Relaxed surfaces of AuBiCs2 (P42/m)

Miller indices refer to the conventional cell with roughly a = 7.8 Å, c = 11.9 Å. A slab's termination, or an adsorbate's site, needn't be the most stable one. Unless it was free, the lattice is the bulk crystal's, which may come from another functional.

A (001) slab (4 Au, 4 Bi and 8 Cs atoms), relaxed in r2SCAN:
16
Lattice="7.7542 0 0 0 7.7542 0 0 0 26.4301" pbc="T T F"
Cs 5.64 2.039 8.308
Cs 2.114 5.715 8.308
Au 0 0 10.213
Bi 1.951 1.952 10.153
Bi 5.803 5.802 10.153
Au 0 3.877 10.472
Cs 5.466 1.658 12.288
Cs 2.288 6.097 12.288
Cs 1.658 2.288 14.142
Cs 6.097 5.466 14.142
Au 3.877 0 15.958
Au 0 0 16.217
Bi 5.802 1.951 16.278
Bi 1.952 5.803 16.278
Cs 2.039 2.114 18.122
Cs 5.715 5.64 18.122

A (103) slab (12 Au, 12 Bi and 24 Cs atoms), relaxed in r2SCAN with the first 26 atoms held:
48
Lattice="7.7542 0 0 0 26.2318 0 0 0 30.7225" pbc="T T F"
Au 0 8.403 12.771
Bi 5.793 6.671 13.674
Cs 5.545 10.909 13.714
Bi 5.801 19.82 13.657
Cs 5.545 2.189 13.761
Cs 5.968 15.2 13.815
Cs 5.968 23.92 13.769
Au 0 4.965 14.563
Au 0 18.081 14.563
Au 3.877 18.081 14.563
Cs 1.787 20.962 15.311
Cs 2.209 7.741 15.366
Cs 1.787 12.242 15.357
Cs 2.209 25.253 15.412
Bi 1.961 3.259 15.452
Bi 1.953 16.342 15.469
Au 0 1.527 16.355
Bi 5.801 12.944 17.24
Cs 5.545 4.033 17.298
Cs 5.545 21.545 17.344
Bi 5.793 26.026 17.258
Cs 5.968 8.324 17.399
Cs 5.968 17.043 17.353
Au 0 11.204 18.147
Au 3.877 11.204 18.147
Au 0 24.32 18.147
Cs 2.065 25.097 8.293
Bi 5.68 0.308 10.078
Cs 5.499 8.799 10.224
Cs 5.654 21.981 10.314
Au 7.641 24.804 10.918
Au 3.791 24.912 11.232
Cs 1.596 1.466 11.795
Bi 1.919 10.074 11.84
Cs 1.934 18.916 11.8
Bi 1.835 23.054 11.85
Cs 2.214 5.877 11.898
Cs 2.309 18.654 18.626
Cs 2.125 0.753 19.034
Cs 1.79 14.159 19.025
Bi 2.047 22.747 19.106
Bi 1.946 9.562 19.168
Au 0.044 21.073 19.951
Au 7.624 17.263 20.768
Bi 5.828 19.374 20.844
Cs 5.594 23.684 20.826
Cs 5.801 11.316 20.954
Cs 1.906 19.701 22.497
